Relaxed structures: Hf5Zr3Pt2Cu2

Hydrostatic pressure was applied to Hf5Zr3Pt2Cu2. The atoms and the lattice relaxed at each pressure.

Hf5Zr3Pt2Cu2 (Cm), at 1.5 GPa, relaxed in r2SCAN (VASP):
{"group": "Cm", "cell": {"a": 9.088, "b": 9.097, "c": 5.968, "beta": 112.4}, "sites": [["Cu", "4b", 0.2494, 0.2513, 0.9977], ["Hf", "2a", 0.1739, 0.5, 0.6936], ["Hf", "2a", 0.3262, 0.5, 0.3102], ["Hf", "2a", 0.3291, 0, 0.3119], ["Hf", "4b", 0.4218, 0.2503, 0.6871], ["Pt", "2a", 0.002, 0.5, 0.9921], ["Pt", "2a", 0.4965, 0.5, 0.0009], ["Zr", "2a", 0.1722, 0, 0.6904], ["Zr", "4b", 0.0788, 0.2511, 0.3157]]}

Hf5Zr3Pt2Cu2 (Cm), at 1.5 GPa, relaxed in PBEsol (GPAW):
{"group": "Cm", "cell": {"a": 9.046, "b": 9.057, "c": 5.903, "beta": 112.53}, "sites": [["Cu", "4b", 0.2495, 0.2511, 0.9983], ["Hf", "2a", 0.1731, 0.5, 0.6913], ["Hf", "2a", 0.3269, 0.5, 0.311], ["Hf", "2a", 0.3286, 0, 0.3116], ["Hf", "4b", 0.4218, 0.2503, 0.6869], ["Pt", "2a", 0.0015, 0.5, 0.995], ["Pt", "2a", 0.4978, 0.5, 0.001], ["Zr", "2a", 0.1722, 0, 0.6897], ["Zr", "4b", 0.0787, 0.2508, 0.315]]}

Hf5Zr3Pt2Cu2 (Cm), at 3 GPa, relaxed in r2SCAN (VASP):
{"group": "Cm", "cell": {"a": 9.063, "b": 9.072, "c": 5.943, "beta": 112.43}, "sites": [["Cu", "4b", 0.2494, 0.2513, 0.9976], ["Hf", "2a", 0.1738, 0.5, 0.6933], ["Hf", "2a", 0.3263, 0.5, 0.3104], ["Hf", "2a", 0.3291, 0, 0.3118], ["Hf", "4b", 0.4218, 0.2503, 0.6871], ["Pt", "2a", 0.0019, 0.5, 0.9927], ["Pt", "2a", 0.4968, 0.5, 0.0009], ["Zr", "2a", 0.1721, 0, 0.6901], ["Zr", "4b", 0.0788, 0.2511, 0.3157]]}

Hf5Zr3Pt2Cu2 (Cm), at 3 GPa, relaxed in PBEsol (GPAW):
{"group": "Cm", "cell": {"a": 9.022, "b": 9.033, "c": 5.878, "beta": 112.57}, "sites": [["Cu", "4b", 0.2495, 0.251, 0.9983], ["Hf", "2a", 0.1731, 0.5, 0.6912], ["Hf", "2a", 0.327, 0.5, 0.3112], ["Hf", "2a", 0.3287, 0, 0.3117], ["Hf", "4b", 0.4218, 0.2503, 0.6868], ["Pt", "2a", 0.0013, 0.5, 0.9953], ["Pt", "2a", 0.498, 0.5, 0.0012], ["Zr", "2a", 0.1721, 0, 0.6893], ["Zr", "4b", 0.0787, 0.2508, 0.315]]}

Hf5Zr3Pt2Cu2 (Cm), at 4.5 GPa, relaxed in r2SCAN (VASP):
{"group": "Cm", "cell": {"a": 9.039, "b": 9.047, "c": 5.918, "beta": 112.47}, "sites": [["Cu", "4b", 0.2494, 0.2514, 0.9975], ["Hf", "2a", 0.1737, 0.5, 0.6929], ["Hf", "2a", 0.3264, 0.5, 0.3107], ["Hf", "2a", 0.329, 0, 0.3118], ["Hf", "4b", 0.4218, 0.2503, 0.687], ["Pt", "2a", 0.0018, 0.5, 0.9932], ["Pt", "2a", 0.4969, 0.5, 0.001], ["Zr", "2a", 0.1721, 0, 0.6898], ["Zr", "4b", 0.0789, 0.2511, 0.3157]]}

Hf5Zr3Pt2Cu2 (Cm), at 4.5 GPa, relaxed in PBEsol (GPAW):
{"group": "Cm", "cell": {"a": 8.999, "b": 9.01, "c": 5.854, "beta": 112.61}, "sites": [["Cu", "4b", 0.2495, 0.2509, 0.9982], ["Hf", "2a", 0.173, 0.5, 0.691], ["Hf", "2a", 0.327, 0.5, 0.3113], ["Hf", "2a", 0.3287, 0, 0.3118], ["Hf", "4b", 0.4218, 0.2503, 0.6868], ["Pt", "2a", 0.0012, 0.5, 0.9955], ["Pt", "2a", 0.4982, 0.5, 0.0013], ["Zr", "2a", 0.172, 0, 0.689], ["Zr", "4b", 0.0787, 0.2508, 0.315]]}

Hf5Zr3Pt2Cu2 (Cm), at 6 GPa, relaxed in r2SCAN (VASP):
{"group": "Cm", "cell": {"a": 9.016, "b": 9.024, "c": 5.894, "beta": 112.5}, "sites": [["Cu", "4b", 0.2493, 0.2514, 0.9974], ["Hf", "2a", 0.1736, 0.5, 0.6926], ["Hf", "2a", 0.3265, 0.5, 0.311], ["Hf", "2a", 0.329, 0, 0.3118], ["Hf", "4b", 0.4218, 0.2503, 0.687], ["Pt", "2a", 0.0018, 0.5, 0.9937], ["Pt", "2a", 0.4971, 0.5, 0.001], ["Zr", "2a", 0.172, 0, 0.6895], ["Zr", "4b", 0.0789, 0.251, 0.3158]]}

Hf5Zr3Pt2Cu2 (Cm), at 6 GPa, relaxed in PBEsol (GPAW):
{"group": "Cm", "cell": {"a": 8.978, "b": 8.989, "c": 5.829, "beta": 112.65}, "sites": [["Cu", "4b", 0.2495, 0.2508, 0.9982], ["Hf", "2a", 0.173, 0.5, 0.6908], ["Hf", "2a", 0.327, 0.5, 0.3114], ["Hf", "2a", 0.3288, 0, 0.312], ["Hf", "4b", 0.4218, 0.2503, 0.6868], ["Pt", "2a", 0.001, 0.5, 0.9957], ["Pt", "2a", 0.4984, 0.5, 0.0014], ["Zr", "2a", 0.1719, 0, 0.6886], ["Zr", "4b", 0.0787, 0.2508, 0.315]]}
